Relaxed structures from a DFT study of a free-standing (100) film of 6 cation layers cut from monoclinic (P21/c) Hf0.5Zr0.5O2; Hf and Zr in alternate planes, with 1 × (O replaced by 2 F) on each face per 27 Å² cell

They can include metastable forms, forms that only their symmetry keeps from distorting, and reference structures, such as a clean host or a free molecule. Many lattices were held, and may come from another functional. Learned potentials proposed many of the starting structures, and made any amorphous part.

A film (4 F, 6 Hf, 22 O and 6 Zr atoms), relaxed in r2SCAN+rVV10:
38
Lattice="5.2088 0 0 0 5.2685 0 0 0 29.6" pbc="T T F"
F 3.632 5.19 7.006
F 1.022 4.257 7.427
O 1.265 1.658 7.527
Zr 2.381 0.34 8.39
Hf 0.292 2.865 8.734
O 3.911 1.583 9.372
O 3.987 4.163 9.498
O 1.353 4.287 9.902
O 1.342 1.684 10.085
Zr 4.997 0.298 10.832
Hf 2.848 2.974 10.858
O 4.364 2.079 11.871
O 3.438 4.73 11.889
O 0.816 0.261 12.615
O 1.755 2.914 12.604
Hf 0.222 2.048 13.635
Zr 2.386 4.69 13.646
O 3.874 0.72 14.51
O 3.96 3.334 14.489
O 1.354 0.84 15.023
O 1.263 3.45 15.04
Hf 2.831 2.122 15.881
Zr 4.992 4.753 15.901
O 4.395 1.307 16.918
O 3.414 3.903 16.901
O 1.782 2.051 17.639
O 0.812 4.723 17.691
Hf 0.213 1.24 18.688
Zr 2.357 3.84 18.684
O 3.813 5.219 19.427
O 3.969 2.539 19.606
O 1.28 2.589 20.049
O 1.275 5.256 20.176
Hf 2.851 1.225 20.792
Zr 4.952 3.957 21.129
O 3.99 0.177 21.971
F 3.412 2.787 22.021
F 0.874 3.512 22.594

A film (4 F, 6 Hf, 22 O and 6 Zr atoms), relaxed in r2SCAN+rVV10:
38
Lattice="5.2088 0 0 0 5.2685 0 0 0 29.5" pbc="T T F"
F 4.363 3.35 6.98
F 1.789 3.929 7.519
O 1.112 1.304 7.573
Hf 0.245 2.876 8.47
Zr 2.356 0.331 8.656
O 3.93 1.58 9.351
O 3.971 4.193 9.488
O 1.276 4.279 9.911
O 1.404 1.638 10.076
Zr 5.004 0.313 10.836
Hf 2.853 2.98 10.838
O 4.377 2.109 11.854
O 3.406 4.764 11.863
O 0.793 0.26 12.629
O 1.768 2.916 12.59
Hf 0.225 2.065 13.625
Zr 2.388 4.704 13.637
O 3.87 0.739 14.492
O 3.958 3.344 14.489
O 1.355 0.858 15.023
O 1.267 3.46 15.02
Hf 2.83 2.136 15.888
Zr 4.994 4.763 15.875
O 4.364 1.27 16.922
O 3.425 3.922 16.905
O 0.84 4.723 17.633
O 1.764 2.103 17.652
Hf 0.247 1.207 18.666
Zr 2.396 3.883 18.69
O 3.951 2.5 19.441
O 3.959 5.164 19.619
O 1.384 0.013 20.03
O 1.311 2.594 20.148
Hf 2.9 1.314 20.788
Zr 4.989 3.835 21.135
O 3.874 2.516 21.997
F 3.632 5.187 22.095
F 1.038 4.223 22.52

A film (4 F, 6 Hf, 22 O and 6 Zr atoms), relaxed in r2SCAN+rVV10:
38
Lattice="5.2088 0 0 0 5.2685 0 0 0 29.5" pbc="T T F"
F 4.176 2.574 6.978
F 1.551 1.714 7.363
O 1.238 4.365 7.46
Hf 0.207 2.973 8.38
Zr 2.31 0.231 8.604
O 3.901 4.206 9.302
O 3.855 1.566 9.429
O 1.277 1.665 9.832
O 1.274 4.291 10.004
Zr 4.966 0.34 10.788
Hf 2.816 2.936 10.761
O 4.346 2.098 11.844
O 3.426 4.7 11.779
O 1.759 2.883 12.522
O 0.822 0.28 12.555
Hf 0.222 2.049 13.581
Zr 2.386 4.68 13.562
O 3.87 0.711 14.434
O 3.957 3.334 14.429
O 1.355 0.829 14.965
O 1.265 3.449 14.958
Hf 2.828 2.115 15.812
Zr 4.988 4.75 15.832
O 4.392 1.301 16.846
O 3.411 3.897 16.837
O 1.777 2.047 17.568
O 0.808 4.717 17.623
Hf 0.21 1.235 18.619
Zr 2.354 3.835 18.615
O 3.81 5.214 19.359
O 3.966 2.533 19.537
O 1.276 2.583 19.978
O 1.272 5.25 20.108
Hf 2.848 1.22 20.725
Zr 4.95 3.951 21.06
O 3.992 0.174 21.902
F 3.405 2.786 21.95
F 0.868 3.493 22.522
